Relaxed structures from a DFT study of these cases:
- HfCl4 adsorbed on a full inhibitor layer of pyridine (bound by pyridine → C5H4N* + H*; 3.8 per nm²) on bare C54-TiSi2(001)
- HfCl4 adsorbed on a full inhibitor layer of pyridine (bound by pyridine → C5H4N* + H*; 3.8 per nm²), less one molecule per cell, on bare C54-TiSi2(001)
- the reaction HfCl4 → HfCl3* + Cl* at a full inhibitor layer of pyridine (bound by pyridine → C5H4N* + H*; 3.8 per nm²), less one molecule per cell, on bare C54-TiSi2(001)
- the reaction [C5H4N]* + HfCl4 → Cl* + [C5H4N]HfCl3* at a full inhibitor layer of pyridine (bound by pyridine → C5H4N* + H*; 3.8 per nm²), less one molecule per cell, on bare C54-TiSi2(001)

They can include metastable forms and reference structures, such as a clean host or a free molecule. Learned potentials proposed many of the starting structures, and made any amorphous part.

A slab (C25Cl4H25HfN5Si64Ti32), relaxed in r2SCAN+rVV10 with the first 48 atoms held:
156
Lattice="12.5473 0 0 -1.763 12.492 0 0 0 25" pbc="T T F"
Si 4.962 0.254 6
Ti 2.242 0.781 6
Si 12.07 1.307 6
Si 9.447 1.816 6
Ti 6.727 2.342 6
Si 4.008 2.869 6
Si 1.384 3.377 6
Ti 11.212 3.904 6
Si 8.493 4.43 6
Si 5.869 4.939 6
Ti 3.15 5.465 6
Si 0.43 5.992 6
Si 10.354 6.5 6
Ti 7.634 7.027 6
Si 4.915 7.553 6
Si 2.292 8.062 6
Ti -0.428 8.588 6
Si 9.4 9.115 6
Si 6.776 9.623 6
Ti 4.057 10.15 6
Si 1.338 10.676 6
Si -1.286 11.184 6
Ti 8.542 11.711 6
Si 5.822 12.238 6
Ti 0 0 8.127
Si 9.828 0.527 8.127
Si 7.204 1.035 8.127
Ti 4.485 1.562 8.127
Si 1.765 2.088 8.127
Si 11.689 2.596 8.127
Ti 8.97 3.123 8.127
Si 6.25 3.65 8.127
Si 3.627 4.158 8.127
Ti 0.907 4.684 8.127
Si 10.735 5.211 8.127
Si 8.112 5.719 8.127
Ti 5.392 6.246 8.127
Si 2.673 6.773 8.127
Si 0.049 7.281 8.127
Ti 9.877 7.808 8.127
Si 7.158 8.334 8.127
Si 4.534 8.842 8.127
Ti 1.815 9.369 8.127
Si -0.905 9.896 8.127
Si 9.019 10.404 8.127
Ti 6.299 10.931 8.127
Si 3.58 11.457 8.127
Si 0.956 11.965 8.127
Si 3.546 0.546 10.246
Si 0.922 1.034 10.221
Si 8.06 2.03 10.233
Si 8.967 6.74 10.224
Si 6.271 7.356 10.241
Si 0.864 8.302 10.246
Ti 8.134 9.343 10.208
Si 9.905 11.414 10.246
Ti 6.263 0.016 10.329
Si 5.385 2.589 10.283
Ti 2.662 3.157 10.333
Si -0.063 3.675 10.289
Si 9.874 4.161 10.285
Ti 7.192 4.638 10.272
Si 4.491 5.22 10.293
Si 1.826 5.73 10.269
Ti 11.662 6.242 10.301
Si 10.843 8.805 10.311
Si 5.423 9.88 10.316
Si 2.771 10.414 10.273
Ti 0.049 10.921 10.274
Si 7.198 11.934 10.275
Ti 10.77 1.557 10.385
Ti 3.575 7.817 10.427
Si 6.706 6.118 12.176
Si 8.718 7.999 12.211
Si 11.434 0.097 12.332
Si 3.347 1.799 12.265
Si 7.788 3.157 12.288
Si 0.591 9.566 12.337
Si 7.912 10.733 12.26
Si -0.285 12.349 12.342
Ti 8.608 0.718 12.429
Ti 0.511 2.273 12.383
Si -0.393 4.892 12.435
Ti 9.293 5.458 12.436
Ti 1.381 7.025 12.426
Si 4.873 11.095 12.375
Ti 5.07 3.944 12.473
Si 3.986 6.259 12.49
Ti 10.493 10.143 12.485
Ti 2.215 11.746 12.469
Si 5.921 1.413 12.57
Si 10.371 3.058 12.606
Si 2.164 4.491 12.64
Si 11.227 7.454 12.601
Ti 6.047 8.599 12.569
Si 3.155 9.269 12.615
H 6.908 10.119 13.273
H -0.445 10.011 13.47
H 5.759 11.872 13.455
H 4.733 7.331 13.619
H 0.634 11.824 13.564
C 5.66 0.759 14.376
N 9.508 1.134 14.352
C 10.232 2.305 14.35
N 1.246 2.537 14.364
C 1.981 3.692 14.39
N 1.972 7.662 14.448
C 10.847 7.926 14.428
C 2.875 8.691 14.409
N 10.358 9.202 14.47
N 2.826 12.414 14.457
Hf 5.913 6.19 14.687
Cl 5.436 3.803 14.873
Cl 8.353 5.493 14.893
Cl 6.67 8.547 15.037
H 0.525 0.886 15.371
H 7.087 11.983 15.427
C 9.391 0.43 15.497
C 6.331 1.126 15.541
C 1.089 1.807 15.48
H 7.199 1.766 15.47
C 10.728 2.812 15.549
H 11.276 3.747 15.528
H 4.098 10.034 15.532
C 2.459 4.162 15.608
H 3.014 5.087 15.646
H 11.29 6.168 15.558
H 0.851 6.389 15.611
C 1.527 7.231 15.638
C 10.945 7.194 15.607
C 3.344 9.258 15.588
C 9.99 9.747 15.637
H 9.615 10.765 15.592
H 1.465 11.416 15.642
C 2.34 12.056 15.656
C 9.9 0.88 16.699
C 10.552 2.115 16.734
C 1.598 2.21 16.7
C 5.845 0.737 16.781
C 2.27 3.427 16.771
C 10.539 7.747 16.812
C 1.906 7.812 16.833
C 2.839 8.842 16.81
C 10.063 9.053 16.831
C 2.926 12.46 16.841
Cl 4.958 6.35 16.899
H 9.767 0.283 17.592
H 1.456 1.586 17.573
H 6.346 1.059 17.687
H 10.938 2.509 17.667
H 2.672 3.792 17.71
H 10.571 7.159 17.723
H 3.187 9.294 17.731
H 9.725 9.521 17.747
H 1.5 7.434 17.763
H 2.489 12.159 17.785

A slab (C25Cl4H25HfN5Si64Ti32), relaxed in r2SCAN+rVV10 with the first 48 atoms held:
156
Lattice="12.5473 0 0 -1.763 12.492 0 0 0 25" pbc="T T F"
Si 4.962 0.254 6
Ti 2.242 0.781 6
Si 12.07 1.307 6
Si 9.447 1.816 6
Ti 6.727 2.342 6
Si 4.008 2.869 6
Si 1.384 3.377 6
Ti 11.212 3.904 6
Si 8.493 4.43 6
Si 5.869 4.939 6
Ti 3.15 5.465 6
Si 0.43 5.992 6
Si 10.354 6.5 6
Ti 7.634 7.027 6
Si 4.915 7.553 6
Si 2.292 8.062 6
Ti -0.428 8.588 6
Si 9.4 9.115 6
Si 6.776 9.623 6
Ti 4.057 10.15 6
Si 1.338 10.676 6
Si -1.286 11.184 6
Ti 8.542 11.711 6
Si 5.822 12.238 6
Ti 0 0 8.127
Si 9.828 0.527 8.127
Si 7.204 1.035 8.127
Ti 4.485 1.562 8.127
Si 1.765 2.088 8.127
Si 11.689 2.596 8.127
Ti 8.97 3.123 8.127
Si 6.25 3.65 8.127
Si 3.627 4.158 8.127
Ti 0.907 4.684 8.127
Si 10.735 5.211 8.127
Si 8.112 5.719 8.127
Ti 5.392 6.246 8.127
Si 2.673 6.773 8.127
Si 0.049 7.281 8.127
Ti 9.877 7.808 8.127
Si 7.158 8.334 8.127
Si 4.534 8.842 8.127
Ti 1.815 9.369 8.127
Si -0.905 9.896 8.127
Si 9.019 10.404 8.127
Ti 6.299 10.931 8.127
Si 3.58 11.457 8.127
Si 0.956 11.965 8.127
Si 3.548 0.517 10.224
Si 5.409 2.589 10.237
Si 4.489 5.209 10.236
Si 1.816 5.742 10.25
Si 9.095 6.672 10.208
Si 6.184 7.327 10.214
Si 0.833 8.355 10.241
Si 5.355 9.941 10.235
Ti 6.253 0.042 10.324
Si 0.901 1.015 10.258
Si 8.051 2.072 10.262
Ti 2.688 3.152 10.318
Si -0.017 3.634 10.267
Si 9.901 4.129 10.275
Ti 7.195 4.684 10.311
Ti -0.855 6.209 10.269
Ti 8.093 9.321 10.29
Si 2.708 10.458 10.285
Ti 0.016 10.924 10.319
Si 9.886 11.382 10.284
Si 7.232 11.921 10.276
Ti 10.752 1.559 10.351
Ti 3.56 7.854 10.379
Si 10.761 8.837 10.423
Si 7.757 7.277 12.025
Si 3.266 1.72 12.223
Si 11.386 0.15 12.269
Ti 4.912 3.862 12.32
Si -0.262 4.815 12.35
Ti 8.578 0.694 12.442
Ti 0.565 2.307 12.43
Si 7.749 3.194 12.377
Si 4.145 6.347 12.35
Ti 1.432 7.056 12.385
Si 11.472 7.534 12.386
Ti 5.746 8.667 12.354
Si 0.487 9.563 12.428
Si 7.696 10.635 12.365
Si 4.896 11.132 12.358
Si -0.308 12.344 12.419
Si 5.926 1.493 12.54
Ti 9.405 5.423 12.455
Ti 2.216 11.742 12.497
Si 10.424 3.012 12.584
Si 2.287 4.615 12.55
Si 3.063 9.289 12.585
Ti 10.385 10.221 12.697
Si 6.83 5.269 12.944
H 4.953 7.236 13.435
H 6.821 9.805 13.475
H 5.715 11.941 13.488
H 0.654 11.838 13.639
H -0.526 9.913 13.683
C 10.409 7.248 13.844
C 5.655 0.962 14.34
C 10.28 2.268 14.347
N 1.54 2.702 14.331
C 2.396 3.779 14.256
N 9.75 8.457 14.285
N 9.396 1.217 14.391
N 2.042 7.571 14.415
C 2.978 8.566 14.363
N 3.026 12.404 14.437
C 10.153 6.023 14.538
H 10.926 5.283 14.677
C 8.527 8.252 14.948
C 8.902 5.855 15.141
H 7.926 9.139 15.123
Cl 9.985 11.324 15.063
C 3.225 4.09 15.332
H 3.886 4.948 15.256
C 8.096 7.011 15.345
H 0.847 1.098 15.447
C 1.519 1.95 15.448
H 6.847 2.401 15.381
C 6.177 1.554 15.489
C 10.887 2.708 15.522
H 11.604 3.519 15.478
C 3.679 8.921 15.514
H 4.441 9.691 15.45
H 6.708 12.257 15.529
C 9.147 0.612 15.565
H 0.976 6.228 15.567
C 1.743 6.995 15.59
H 8.668 4.934 15.662
H 2.006 11.101 15.667
C 2.707 11.924 15.65
H 7.135 6.929 15.839
Hf 10.516 9.204 16.258
C 2.319 2.23 16.542
C 3.186 3.318 16.487
C 5.849 1.051 16.738
C 10.597 2.099 16.737
C 3.371 8.319 16.727
C 9.713 1.025 16.757
C 2.37 7.353 16.769
Cl 0.057 10.153 16.835
C 3.221 12.452 16.819
Cl 11.149 7.129 17.233
H 3.827 3.555 17.328
H 2.267 1.588 17.411
H 6.259 1.5 17.636
H 11.067 2.447 17.649
H 3.891 8.612 17.632
H 9.486 0.49 17.669
H 2.069 6.884 17.696
H 2.926 12.024 17.769
Cl 9.046 9.863 17.971

A slab (C25Cl4H25HfN5Si64Ti32), relaxed in r2SCAN+rVV10 with the first 48 atoms held:
156
Lattice="12.5473 0 0 -1.763 12.492 0 0 0 25" pbc="T T F"
Si 4.962 0.254 6
Ti 2.242 0.781 6
Si 12.07 1.307 6
Si 9.447 1.816 6
Ti 6.727 2.342 6
Si 4.008 2.869 6
Si 1.384 3.377 6
Ti 11.212 3.904 6
Si 8.493 4.43 6
Si 5.869 4.939 6
Ti 3.15 5.465 6
Si 0.43 5.992 6
Si 10.354 6.5 6
Ti 7.634 7.027 6
Si 4.915 7.553 6
Si 2.292 8.062 6
Ti -0.428 8.588 6
Si 9.4 9.115 6
Si 6.776 9.623 6
Ti 4.057 10.15 6
Si 1.338 10.676 6
Si -1.286 11.184 6
Ti 8.542 11.711 6
Si 5.822 12.238 6
Ti 0 0 8.127
Si 9.828 0.527 8.127
Si 7.204 1.035 8.127
Ti 4.485 1.562 8.127
Si 1.765 2.088 8.127
Si 11.689 2.596 8.127
Ti 8.97 3.123 8.127
Si 6.25 3.65 8.127
Si 3.627 4.158 8.127
Ti 0.907 4.684 8.127
Si 10.735 5.211 8.127
Si 8.112 5.719 8.127
Ti 5.392 6.246 8.127
Si 2.673 6.773 8.127
Si 0.049 7.281 8.127
Ti 9.877 7.808 8.127
Si 7.158 8.334 8.127
Si 4.534 8.842 8.127
Ti 1.815 9.369 8.127
Si -0.905 9.896 8.127
Si 9.019 10.404 8.127
Ti 6.299 10.931 8.127
Si 3.58 11.457 8.127
Si 0.956 11.965 8.127
Si 3.552 0.529 10.24
Si 0.921 1.022 10.233
Ti -0.867 6.2 10.247
Si 9.096 6.665 10.165
Si 0.857 8.335 10.226
Ti 8.124 9.325 10.244
Si 9.894 11.435 10.236
Ti 6.264 0.018 10.333
Si 8.041 2.073 10.264
Si 5.401 2.581 10.272
Si -0.024 3.637 10.274
Si 9.9 4.115 10.272
Ti 7.201 4.671 10.322
Si 4.502 5.196 10.284
Si 1.824 5.733 10.258
Si 6.196 7.346 10.26
Si 10.777 8.832 10.321
Si 5.399 9.891 10.3
Si 2.74 10.427 10.273
Ti 0.028 10.929 10.277
Si 7.19 11.916 10.291
Ti 10.758 1.555 10.371
Ti 2.685 3.157 10.359
Ti 3.561 7.841 10.385
Si 7.897 7.431 11.979
Si 11.406 0.122 12.311
Si 3.307 1.728 12.269
Si 11.38 7.528 12.301
Si 0.53 9.583 12.346
Si 7.868 10.688 12.314
Ti 8.608 0.712 12.419
Ti 0.549 2.267 12.397
Si 7.785 3.183 12.396
Ti 4.971 3.859 12.432
Si -0.342 4.858 12.365
Ti 9.47 5.447 12.368
Si 3.932 6.308 12.364
Ti 1.333 7.058 12.392
Ti 10.476 10.201 12.435
Si 4.866 11.072 12.374
Si -0.293 12.328 12.368
Ti 2.218 11.722 12.471
Si 5.904 1.407 12.559
Si 10.426 3.037 12.596
Si 2.146 4.57 12.649
Ti 5.778 8.585 12.573
Si 3.052 9.225 12.588
Si 6.962 5.39 12.81
H 6.881 9.979 13.341
H 5.813 11.867 13.41
H 4.678 7.163 13.464
H -0.523 9.977 13.524
H 0.652 11.767 13.574
C 10.374 7.64 13.91
N 9.993 8.949 14.121
N 9.511 1.157 14.344
C 10.288 2.295 14.342
C 5.688 0.753 14.359
N 1.286 2.619 14.376
C 1.875 3.853 14.417
N 1.758 7.706 14.43
C 2.781 8.616 14.396
N 2.888 12.364 14.454
H 10.608 5.697 14.824
Cl 4.852 3.688 14.948
C 10.283 6.726 14.973
Cl 6.579 7.991 14.995
C 9.61 9.347 15.341
H 0.707 0.914 15.386
H 7.163 1.877 15.424
Hf 6.268 5.542 15.382
H 9.34 10.396 15.434
H 7.013 12.047 15.425
C 9.364 0.465 15.492
C 6.341 1.179 15.512
C 1.141 1.902 15.503
C 10.825 2.77 15.535
H 11.427 3.673 15.517
H 4.156 9.785 15.544
H 0.364 6.689 15.559
C 1.187 7.393 15.603
C 3.313 9.106 15.583
C 2.168 4.423 15.652
H 2.624 5.401 15.691
H 1.592 11.314 15.664
C 2.441 11.987 15.662
C 9.887 7.151 16.232
C 9.572 8.494 16.428
Cl 7.939 4.437 16.574
C 9.897 0.89 16.692
C 10.622 2.083 16.722
C 1.493 2.401 16.743
C 5.898 0.768 16.76
C 1.971 3.705 16.824
C 1.63 7.917 16.805
C 2.735 8.761 16.798
C 3.029 12.419 16.837
H 9.838 6.447 17.053
Cl 4.859 6.203 17.203
H 9.271 8.869 17.397
H 9.733 0.304 17.588
H 1.371 1.783 17.624
H 6.388 1.129 17.658
H 11.035 2.457 17.651
H 1.135 7.637 17.726
H 3.137 9.151 17.725
H 2.242 4.145 17.777
H 2.626 12.093 17.788

A slab (C25H25N5Si64Ti32), relaxed in r2SCAN+rVV10 with the first 48 atoms held:
151
Lattice="12.5473 0 0 -1.763 12.492 0 0 0 25" pbc="T T F"
Si 4.962 0.254 6
Ti 2.242 0.781 6
Si 12.07 1.307 6
Si 9.447 1.816 6
Ti 6.727 2.342 6
Si 4.008 2.869 6
Si 1.384 3.377 6
Ti 11.212 3.904 6
Si 8.493 4.43 6
Si 5.869 4.939 6
Ti 3.15 5.465 6
Si 0.43 5.992 6
Si 10.354 6.5 6
Ti 7.634 7.027 6
Si 4.915 7.553 6
Si 2.292 8.062 6
Ti -0.428 8.588 6
Si 9.4 9.115 6
Si 6.776 9.623 6
Ti 4.057 10.15 6
Si 1.338 10.676 6
Si -1.286 11.184 6
Ti 8.542 11.711 6
Si 5.822 12.238 6
Ti 0 0 8.127
Si 9.828 0.527 8.127
Si 7.204 1.035 8.127
Ti 4.485 1.562 8.127
Si 1.765 2.088 8.127
Si 11.689 2.596 8.127
Ti 8.97 3.123 8.127
Si 6.25 3.65 8.127
Si 3.627 4.158 8.127
Ti 0.907 4.684 8.127
Si 10.735 5.211 8.127
Si 8.112 5.719 8.127
Ti 5.392 6.246 8.127
Si 2.673 6.773 8.127
Si 0.049 7.281 8.127
Ti 9.877 7.808 8.127
Si 7.158 8.334 8.127
Si 4.534 8.842 8.127
Ti 1.815 9.369 8.127
Si -0.905 9.896 8.127
Si 9.019 10.404 8.127
Ti 6.299 10.931 8.127
Si 3.58 11.457 8.127
Si 0.956 11.965 8.127
Si 3.547 0.52 10.229
Si 5.408 2.583 10.24
Si 4.491 5.212 10.243
Si 9.093 6.682 10.207
Si 6.172 7.334 10.204
Si 0.86 8.345 10.244
Si 5.346 9.938 10.23
Ti 6.254 0.037 10.331
Si 0.91 1.023 10.255
Si 8.054 2.063 10.262
Ti 2.691 3.153 10.323
Si -0.017 3.645 10.29
Si 9.9 4.119 10.267
Ti 7.197 4.686 10.342
Si 1.822 5.748 10.255
Ti -0.862 6.195 10.26
Ti 8.102 9.315 10.29
Si 2.707 10.455 10.285
Ti 0.016 10.928 10.301
Si 9.873 11.429 10.262
Si 7.231 11.929 10.269
Ti 10.764 1.549 10.371
Ti 3.563 7.853 10.377
Si 10.772 8.81 10.374
Si 7.697 7.192 12.003
Si 3.282 1.724 12.233
Si 11.39 0.123 12.326
Ti 4.932 3.866 12.317
Si 11.456 7.495 12.349
Ti 8.59 0.682 12.45
Ti 0.576 2.313 12.434
Si 7.764 3.166 12.386
Si -0.273 4.859 12.398
Ti 9.428 5.383 12.404
Si 4.157 6.355 12.359
Ti 1.43 7.06 12.404
Ti 5.762 8.677 12.357
Si 0.503 9.571 12.395
Si 7.659 10.608 12.367
Si 4.953 11.139 12.369
Si -0.312 12.332 12.405
Si 2.31 4.626 12.542
Ti 10.414 10.186 12.482
Ti 2.222 11.741 12.493
Si 5.909 1.478 12.564
Si 10.454 3.011 12.572
Si 3.101 9.299 12.575
Si 6.896 5.214 13.074
H 4.956 7.242 13.449
H 6.952 9.687 13.546
H 5.699 11.983 13.535
H -0.583 9.994 13.569
H 0.653 11.804 13.614
C 10.296 7.523 13.831
N 9.79 8.795 14.037
C 10.301 2.297 14.331
N 1.532 2.731 14.332
C 2.396 3.804 14.251
C 5.63 0.929 14.363
N 9.457 1.21 14.378
N 2.059 7.594 14.416
C 2.985 8.602 14.355
N 2.963 12.399 14.46
H 10.475 5.521 14.628
C 10 6.497 14.745
C 9.024 9.015 15.114
H 3.879 4.983 15.249
H 8.677 10.035 15.248
C 3.209 4.133 15.336
H 6.882 2.315 15.405
H 11.56 3.625 15.438
H 4.409 9.779 15.434
H 0.816 1.156 15.467
C 6.176 1.498 15.514
C 1.495 2.003 15.466
C 10.893 2.771 15.502
C 3.658 8.999 15.51
H 6.84 12.214 15.529
C 9.264 0.582 15.556
H 1.011 6.25 15.58
C 1.754 7.04 15.603
H 1.869 11.153 15.689
C 2.604 11.95 15.676
C 9.159 6.733 15.823
C 8.674 8.023 16.017
C 3.153 3.384 16.504
H 8.898 5.928 16.499
C 2.278 2.299 16.564
C 9.85 1.003 16.733
C 10.672 2.133 16.713
C 3.342 8.425 16.733
C 5.819 1.016 16.763
C 2.359 7.435 16.781
C 3.132 12.464 16.844
H 8.029 8.267 16.852
H 3.787 3.63 17.348
H 2.213 1.675 17.446
H 9.657 0.46 17.649
H 11.14 2.494 17.621
H 3.845 8.746 17.638
H 6.244 1.45 17.662
H 2.075 6.963 17.712
H 2.813 12.061 17.797

A slab (C25Cl4H25HfN5Si64Ti32), relaxed in r2SCAN+rVV10 with the first 48 atoms held:
156
Lattice="12.5473 0 0 -1.763 12.492 0 0 0 25" pbc="T T F"
Si 4.962 0.254 6
Ti 2.242 0.781 6
Si 12.07 1.307 6
Si 9.447 1.816 6
Ti 6.727 2.342 6
Si 4.008 2.869 6
Si 1.384 3.377 6
Ti 11.212 3.904 6
Si 8.493 4.43 6
Si 5.869 4.939 6
Ti 3.15 5.465 6
Si 0.43 5.992 6
Si 10.354 6.5 6
Ti 7.634 7.027 6
Si 4.915 7.553 6
Si 2.292 8.062 6
Ti -0.428 8.588 6
Si 9.4 9.115 6
Si 6.776 9.623 6
Ti 4.057 10.15 6
Si 1.338 10.676 6
Si -1.286 11.184 6
Ti 8.542 11.711 6
Si 5.822 12.238 6
Ti 0 0 8.127
Si 9.828 0.527 8.127
Si 7.204 1.035 8.127
Ti 4.485 1.562 8.127
Si 1.765 2.088 8.127
Si 11.689 2.596 8.127
Ti 8.97 3.123 8.127
Si 6.25 3.65 8.127
Si 3.627 4.158 8.127
Ti 0.907 4.684 8.127
Si 10.735 5.211 8.127
Si 8.112 5.719 8.127
Ti 5.392 6.246 8.127
Si 2.673 6.773 8.127
Si 0.049 7.281 8.127
Ti 9.877 7.808 8.127
Si 7.158 8.334 8.127
Si 4.534 8.842 8.127
Ti 1.815 9.369 8.127
Si -0.905 9.896 8.127
Si 9.019 10.404 8.127
Ti 6.299 10.931 8.127
Si 3.58 11.457 8.127
Si 0.956 11.965 8.127
Si 3.553 0.521 10.236
Si 0.919 1.03 10.239
Si 1.836 5.729 10.247
Ti -0.856 6.193 10.234
Si 9.088 6.675 10.18
Si 0.859 8.335 10.218
Ti 8.12 9.329 10.224
Si 9.906 11.425 10.227
Ti 6.26 0.019 10.302
Si 8.022 2.098 10.293
Si 5.415 2.57 10.277
Si -0.022 3.632 10.28
Si 9.902 4.125 10.291
Ti 7.201 4.67 10.337
Si 4.497 5.202 10.292
Si 6.19 7.365 10.281
Si 10.777 8.819 10.318
Si 5.396 9.892 10.305
Si 2.747 10.417 10.279
Ti 0.025 10.921 10.278
Si 7.172 11.934 10.282
Ti 10.753 1.562 10.365
Ti 2.692 3.153 10.354
Ti 3.56 7.848 10.396
Si 7.905 7.517 12.001
Si 11.415 0.114 12.301
Si 3.306 1.73 12.26
Si 11.387 7.498 12.291
Si 0.513 9.572 12.343
Si 7.912 10.739 12.257
Si 4.864 11.128 12.345
Ti 8.618 0.751 12.404
Ti 0.569 2.272 12.423
Si -0.334 4.856 12.362
Ti 9.414 5.466 12.409
Si 4.008 6.359 12.399
Ti 1.335 7.041 12.365
Ti 10.468 10.169 12.431
Si -0.318 12.318 12.362
Si 5.879 1.307 12.544
Si 7.706 3.235 12.512
Ti 4.984 3.83 12.464
Ti 2.184 11.717 12.473
Si 10.43 3.047 12.58
Si 2.223 4.591 12.616
Si 6.842 5.505 12.74
Ti 5.779 8.687 12.673
Si 3.004 9.197 12.669
H 6.998 10.084 13.298
H 5.837 11.887 13.373
H 4.732 7.181 13.522
H -0.547 9.944 13.541
H 0.61 11.735 13.558
C 10.298 7.533 13.832
N 9.878 8.835 14.057
C 5.642 0.577 14.348
N 9.613 1.096 14.293
C 10.412 2.219 14.294
N 1.445 2.641 14.361
C 1.984 3.9 14.379
N 1.589 7.613 14.421
C 2.578 8.551 14.469
N 2.735 12.351 14.476
H 10.493 5.55 14.696
C 10.079 6.553 14.821
Cl 4.849 3.385 14.954
Cl 6.007 8.944 14.984
Hf 6.856 4.576 15.139
C 9.298 9.143 15.221
H 9.008 10.182 15.345
H 7.196 11.908 15.315
C 9.58 0.305 15.388
H 1.036 0.901 15.397
H 7.35 1.357 15.373
H 0.158 6.505 15.403
C 6.418 0.822 15.478
C 1.405 1.917 15.494
C 11.095 2.577 15.452
H 11.688 3.486 15.451
C 0.936 7.247 15.532
C 2.299 4.494 15.6
H 2.731 5.486 15.607
C 2.964 9.064 15.704
H 3.772 9.776 15.75
H 1.344 11.456 15.702
C 2.275 12.011 15.687
C 9.45 6.893 16.015
C 9.07 8.213 16.224
C 10.282 0.603 16.537
C 11.039 1.774 16.581
Cl 8.344 3.507 16.621
Cl 5.986 6.173 16.604
C 5.958 0.463 16.735
C 1.769 2.444 16.718
C 2.164 3.778 16.781
H 9.287 6.143 16.779
C 1.247 7.771 16.774
C 2.962 12.322 16.848
C 2.297 8.678 16.86
H 8.572 8.518 17.134
H 8.454 12.43 17.39
H 11.566 2.058 17.483
H 6.543 0.707 17.615
H 1.724 1.824 17.604
H 0.687 7.458 17.646
H 2.432 4.234 17.727
H 2.586 9.097 17.818
H 2.547 12.047 17.809

A slab (C25Cl4H25HfN5Si64Ti32), relaxed in r2SCAN+rVV10 with the first 48 atoms held:
156
Lattice="12.5473 0 0 -1.763 12.492 0 0 0 25" pbc="T T F"
Si 4.962 0.254 6
Ti 2.242 0.781 6
Si 12.07 1.307 6
Si 9.447 1.816 6
Ti 6.727 2.342 6
Si 4.008 2.869 6
Si 1.384 3.377 6
Ti 11.212 3.904 6
Si 8.493 4.43 6
Si 5.869 4.939 6
Ti 3.15 5.465 6
Si 0.43 5.992 6
Si 10.354 6.5 6
Ti 7.634 7.027 6
Si 4.915 7.553 6
Si 2.292 8.062 6
Ti -0.428 8.588 6
Si 9.4 9.115 6
Si 6.776 9.623 6
Ti 4.057 10.15 6
Si 1.338 10.676 6
Si -1.286 11.184 6
Ti 8.542 11.711 6
Si 5.822 12.238 6
Ti 0 0 8.127
Si 9.828 0.527 8.127
Si 7.204 1.035 8.127
Ti 4.485 1.562 8.127
Si 1.765 2.088 8.127
Si 11.689 2.596 8.127
Ti 8.97 3.123 8.127
Si 6.25 3.65 8.127
Si 3.627 4.158 8.127
Ti 0.907 4.684 8.127
Si 10.735 5.211 8.127
Si 8.112 5.719 8.127
Ti 5.392 6.246 8.127
Si 2.673 6.773 8.127
Si 0.049 7.281 8.127
Ti 9.877 7.808 8.127
Si 7.158 8.334 8.127
Si 4.534 8.842 8.127
Ti 1.815 9.369 8.127
Si -0.905 9.896 8.127
Si 9.019 10.404 8.127
Ti 6.299 10.931 8.127
Si 3.58 11.457 8.127
Si 0.956 11.965 8.127
Si 3.552 0.522 10.235
Si 0.917 1.036 10.236
Si 1.832 5.733 10.246
Ti -0.862 6.199 10.23
Si 9.051 6.688 10.185
Si 0.858 8.334 10.218
Ti 8.119 9.341 10.216
Si 9.905 11.427 10.23
Ti 6.261 0.016 10.305
Si 8.02 2.099 10.298
Si 5.414 2.573 10.274
Ti 2.688 3.157 10.35
Si -0.03 3.643 10.283
Si 9.893 4.141 10.294
Ti 7.193 4.658 10.3
Si 4.482 5.197 10.278
Si 6.235 7.328 10.33
Si 10.786 8.809 10.317
Si 5.396 9.882 10.311
Si 2.747 10.415 10.281
Ti 0.025 10.922 10.276
Si 7.169 11.94 10.286
Ti 10.752 1.564 10.37
Ti 3.566 7.843 10.399
Si 8.038 7.685 12.057
Si 11.411 0.105 12.311
Si 3.31 1.744 12.255
Si 11.39 7.479 12.309
Si 0.504 9.572 12.343
Si 7.9 10.744 12.268
Si 4.852 11.116 12.347
Ti 8.609 0.758 12.416
Ti 0.563 2.277 12.421
Si -0.341 4.877 12.369
Ti 9.376 5.494 12.426
Si 4.039 6.37 12.411
Ti 1.342 7.041 12.364
Ti 10.455 10.154 12.43
Si -0.334 12.321 12.355
Si 5.867 1.301 12.54
Si 7.694 3.306 12.484
Ti 4.998 3.849 12.461
Ti 2.169 11.723 12.475
Si 10.433 3.068 12.578
Si 2.244 4.595 12.606
Si 6.773 5.664 12.595
Ti 5.78 8.66 12.708
Si 3.004 9.211 12.669
H 7.066 10.061 13.349
H 5.839 11.869 13.37
H -0.558 9.944 13.539
H 4.658 7.228 13.576
H 0.59 11.742 13.555
C 10.297 7.521 13.843
N 9.88 8.828 14.076
C 5.618 0.578 14.348
N 9.602 1.112 14.293
C 10.404 2.233 14.287
N 1.454 2.641 14.351
C 2.008 3.894 14.365
N 1.611 7.612 14.416
C 2.575 8.576 14.47
N 2.702 12.368 14.479
H 10.509 5.542 14.714
C 10.071 6.534 14.83
Cl 4.938 3.446 14.93
Hf 6.965 4.643 15.003
Cl 5.961 9.029 15.01
C 9.296 9.131 15.237
H 7.19 11.925 15.322
C 9.577 0.321 15.389
H 1.03 0.907 15.389
H 7.33 1.35 15.373
C 11.099 2.588 15.439
H 11.694 3.496 15.433
H 0.203 6.467 15.391
H 9.011 10.171 15.367
C 6.393 0.823 15.478
C 1.415 1.916 15.483
C 0.96 7.231 15.525
C 2.343 4.482 15.582
H 2.783 5.471 15.587
C 2.931 9.108 15.706
H 1.296 11.499 15.707
C 2.233 12.044 15.69
H 3.717 9.844 15.756
C 9.44 6.877 16.025
C 9.058 8.195 16.235
C 10.291 0.616 16.531
Cl 6.069 6.223 16.48
C 11.051 1.786 16.568
Cl 8.333 3.507 16.558
C 5.924 0.48 16.737
C 1.797 2.438 16.704
C 2.213 3.766 16.764
H 9.281 6.128 16.791
C 1.245 7.768 16.767
C 2.263 8.711 16.857
C 2.92 12.358 16.851
H 8.556 8.496 17.143
H 8.47 12.443 17.384
H 11.588 2.068 17.465
H 6.508 0.727 17.617
H 1.751 1.818 17.59
H 0.688 7.442 17.636
H 2.496 4.217 17.708
H 2.529 9.145 17.815
H 2.498 12.099 17.814
